Relaxed crystal structures

CsYZn3Te5 (R3m), relaxed in r2SCAN:
{"group": "R3m", "cell": {"a": 4.397, "c": 58.932}, "sites": [["Cs", "3a", 0, 0, 0], ["Y", "3a", 0, 0, 0.7437], ["Zn", "3a", 0, 0, 0.1513], ["Zn", "3a", 0, 0, 0.8771], ["Zn", "3a", 0, 0, 0.6028], ["Te", "3a", 0, 0, 0.3806], ["Te", "3a", 0, 0, 0.1062], ["Te", "3a", 0, 0, 0.832], ["Te", "3a", 0, 0, 0.558], ["Te", "3a", 0, 0, 0.285]]}

CsLuZn3Te5 (R3m), relaxed in r2SCAN:
{"group": "R3m", "cell": {"a": 4.375, "c": 58.741}, "sites": [["Cs", "3a", 0, 0, 0], ["Lu", "3a", 0, 0, 0.7432], ["Zn", "3a", 0, 0, 0.15], ["Zn", "3a", 0, 0, 0.8762], ["Zn", "3a", 0, 0, 0.6023], ["Te", "3a", 0, 0, 0.3809], ["Te", "3a", 0, 0, 0.1048], ["Te", "3a", 0, 0, 0.8311], ["Te", "3a", 0, 0, 0.5574], ["Te", "3a", 0, 0, 0.2847]]}

CsZn2AlTe4 (C222), relaxed in r2SCAN:
{"group": "C222", "cell": {"a": 6.132, "b": 28.205, "c": 6.099}, "sites": [["Cs", "4k", 0.25, 0.25, 0.755], ["Zn", "2a", 0, 0, 0], ["Zn", "2c", 0.5, 0, 0.5], ["Zn", "4g", 0, 0.6129, 0], ["Al", "4h", 0, 0.1107, 0.5], ["Te", "8l", 0.2509, 0.0543, 0.7511], ["Te", "8l", 0.2456, 0.1635, 0.2568]]}

Cs2ZnSiTe4 (I-42m), relaxed in r2SCAN:
{"group": "I-42m", "cell": {"a": 9.156, "c": 7.152}, "sites": [["Cs", "4c", 0, 0.5, 0], ["Zn", "2a", 0, 0, 0], ["Si", "2b", 0, 0, 0.5], ["Te", "8i", 0.149, 0.149, 0.2672]]}

CsZn2AlTe4 (P2), relaxed in PBE:
{"group": "P2", "cell": {"a": 6.305, "b": 6.318, "c": 8.827, "beta": 111.29}, "sites": [["Cs", "1d", 0.5, 0.75, 0.5], ["Al", "1a", 0, -0.0029, 0], ["Zn", "1a", 0, 0.4912, 0], ["Zn", "1c", 0.5, 0.0002, 0], ["Te", "2e", 0.3385, 0.2341, 0.1897], ["Te", "2e", 0.8542, 0.7519, 0.1851]]}

CsZn2AlTe4 (Ama2), relaxed in PBE:
{"group": "Ama2", "cell": {"a": 8.531, "b": 22.303, "c": 6.372}, "sites": [["Cs", "4b", 0.25, 0.8126, 0.75], ["Al", "4b", 0.25, 0.1118, 0.004], ["Zn", "4b", 0.25, 0.1016, 0.508], ["Zn", "4a", 0, 0, 0.0491], ["Te", "4b", 0.25, 0.0064, 0.7824], ["Te", "4b", 0.25, 0.2005, 0.7424], ["Te", "8c", -0.001, 0.104, 0.2506]]}

CsZn2AlTe4 (Ama2), relaxed in r2SCAN:
{"group": "Ama2", "cell": {"a": 8.435, "b": 21.767, "c": 6.301}, "sites": [["Cs", "4b", 0.25, 0.8135, 0.75], ["Al", "4b", 0.25, 0.113, 0.0056], ["Zn", "4b", 0.25, 0.1023, 0.5093], ["Zn", "4a", 0, 0, 0.0483], ["Te", "4b", 0.25, 0.0054, 0.7804], ["Te", "4b", 0.25, 0.203, 0.7432], ["Te", "8c", -0.0023, 0.1051, 0.2528]]}

Cs2ZnHfTe4 (I-42m), relaxed in PBE:
{"group": "I-42m", "cell": {"a": 9.423, "c": 7.167}, "sites": [["Cs", "4c", 0, 0.5, 0], ["Zn", "2a", 0, 0, 0], ["Hf", "2b", 0, 0, 0.5], ["Te", "8i", 0.1573, 0.1573, 0.2485]]}

Cs2ZnTiTe4 (I-42m), relaxed in PBE:
{"group": "I-42m", "cell": {"a": 9.346, "c": 7.089}, "sites": [["Cs", "4c", 0, 0.5, 0], ["Zn", "2a", 0, 0, 0], ["Ti", "2b", 0, 0, 0.5], ["Te", "8i", 0.1537, 0.1537, 0.2585]]}

CsZnAlTe3 (C2221), relaxed in PBE:
{"group": "C222_1", "cell": {"a": 10.797, "b": 13.361, "c": 6.489}, "sites": [["Cs", "4b", 0, 0.656, 0.25], ["Zn", "4a", 0.1628, 0, 0], ["Al", "4a", 0.8583, 0, 0], ["Te", "4b", 0, 0.1163, 0.25], ["Te", "8c", 0.2644, 0.878, 0.2646]]}

CsZnGaTe3 (C2221), relaxed in r2SCAN:
{"group": "C222_1", "cell": {"a": 10.603, "b": 13.057, "c": 6.498}, "sites": [["Cs", "4b", 0, 0.6528, 0.25], ["Zn", "4a", 0.1633, 0, 0], ["Ga", "4a", 0.8556, 0, 0], ["Te", "4b", 0, 0.1181, 0.25], ["Te", "8c", 0.2672, 0.8764, 0.2622]]}
